Relaxed crystal structures

Fe7Co2 (P-3m1), relaxed in OFR2:
{"group": "P-3m1", "cell": {"a": 3.975, "c": 7.331}, "sites": [["Fe", "1a", 0, 0, 0], ["Fe", "2c", 0, 0, 0.3316], ["Fe", "2d", "1/3", "2/3", 0.1104], ["Fe", "2d", "1/3", "2/3", 0.4477], ["Co", "2d", "1/3", "2/3", 0.778]]}
